Relaxed structures from a DFT study of the aqueous cleavage of the Ga-As bond of Ga(OH)2(H2O)-AsH2 (a cluster model of GaAs) by OH⁻; 4 further explicit waters, hydrolysis

They can include metastable forms and fragments. Learned potentials proposed many of the starting structures.

The reactants' complex (1 As, 1 Ga, 15 H and 8 O atoms, charge -1, singlet), relaxed in B3LYP-D4 in a continuum of water:
25
pbc="F F F"
O 0.598 1.964 -1.446
Ga 1.507 0.461 -0.749
O 0.577 -0.998 -1.511
O -1.564 1.418 1.496
As 3.924 0.44 -1.134
O 0.301 -2.039 1.864
O -2.102 -1.118 -1.261
O -2.371 -1.256 1.554
O 0.953 0.449 1.074
O -2.081 1.69 -1.254
H 0.923 2.191 -2.329
H 1.026 -1.837 -1.332
H -0.622 1.125 1.386
H -1.845 1.618 0.573
H 4.13 -0.805 -0.272
H 4.205 1.383 0.034
H 0.557 -2.628 1.139
H -2.265 -1.239 -0.298
H -1.11 -1.123 -1.344
H -2.194 -0.287 1.614
H -1.482 -1.65 1.709
H 1.634 0.837 1.644
H 0.599 -1.133 1.572
H -1.105 1.824 -1.394
H -2.194 0.715 -1.334

The products' complex (1 As, 1 Ga, 15 H and 8 O atoms, charge -1, singlet), relaxed in B3LYP-D4 in a continuum of water:
25
pbc="F F F"
O 1.383 1.271 -1.51
Ga -0.042 0.062 -1.488
O -1.298 0.662 -0.239
O 0.592 -1.58 -0.854
As -2.781 -2.649 -1.288
O 1.42 -1.196 1.7
O 1.438 2.759 2.302
O -0.523 0.728 2.349
O -0.732 -0.034 -3.212
O 2.854 1.025 0.75
H 1.922 1.173 -2.309
H -1.752 1.464 -0.538
H -0.126 -2.233 -0.897
H 1.109 -1.41 0.78
H -3.84 -3.709 -1.573
H -3.329 -1.693 -2.341
H 0.721 -0.591 2.042
H 1.908 2.889 3.139
H 2.034 2.178 1.758
H 0.1 1.485 2.412
H -0.838 0.745 1.405
H -3.589 -2.012 -0.164
H -1.472 -0.659 -3.242
H 2.363 1.128 -0.109
H 2.477 0.196 1.128

An intermediate (1 As, 1 Ga, 15 H and 8 O atoms, charge -1, singlet), relaxed in B3LYP-D4 in a continuum of water:
25
pbc="F F F"
O -1.975 -0.164 -0.196
Ga -1.109 -0.894 1.269
O -0.855 0.448 2.512
O 0.641 -1.467 0.615
As -0.072 -2.737 -2.283
O -0.734 2.154 -0.913
O 1.25 0.757 -2.234
O 0.704 2.354 1.507
O -1.878 -2.378 2.041
O 2.341 0.501 0.291
H -1.774 -0.709 -0.978
H -0.601 0.102 3.381
H 0.516 -1.845 -0.337
H 1.321 -0.716 0.533
H 0.735 -1.959 -3.33
H -1.338 -1.92 -2.579
H -0.235 2.389 -0.102
H 0.505 1.28 -1.844
H 0.901 -0.154 -2.306
H 0.872 3.084 2.121
H 0.126 1.698 1.99
H -2.087 -3.052 1.377
H -1.244 1.344 -0.646
H 2.097 0.644 -0.656
H 1.894 1.241 0.766

A reactant or product on its own (9 H and 5 O atoms, charge -1, singlet), relaxed in B3LYP-D4 in a continuum of water:
14
pbc="F F F"
O -0.492 2.144 -0.144
O 0.87 -1.297 -1.329
O -0.724 0.679 -2.526
O 0.811 0.131 0.83
O -0.653 -1.151 2.571
H 0.034 1.377 0.288
H -1.31 2.214 0.369
H 0.886 -0.766 -0.453
H 0.398 -2.117 -1.121
H -0.191 -0.086 -2.21
H -0.731 1.274 -1.741
H -0.059 -0.666 1.905
H 1.685 0.354 1.181
H -0.524 -2.092 2.38
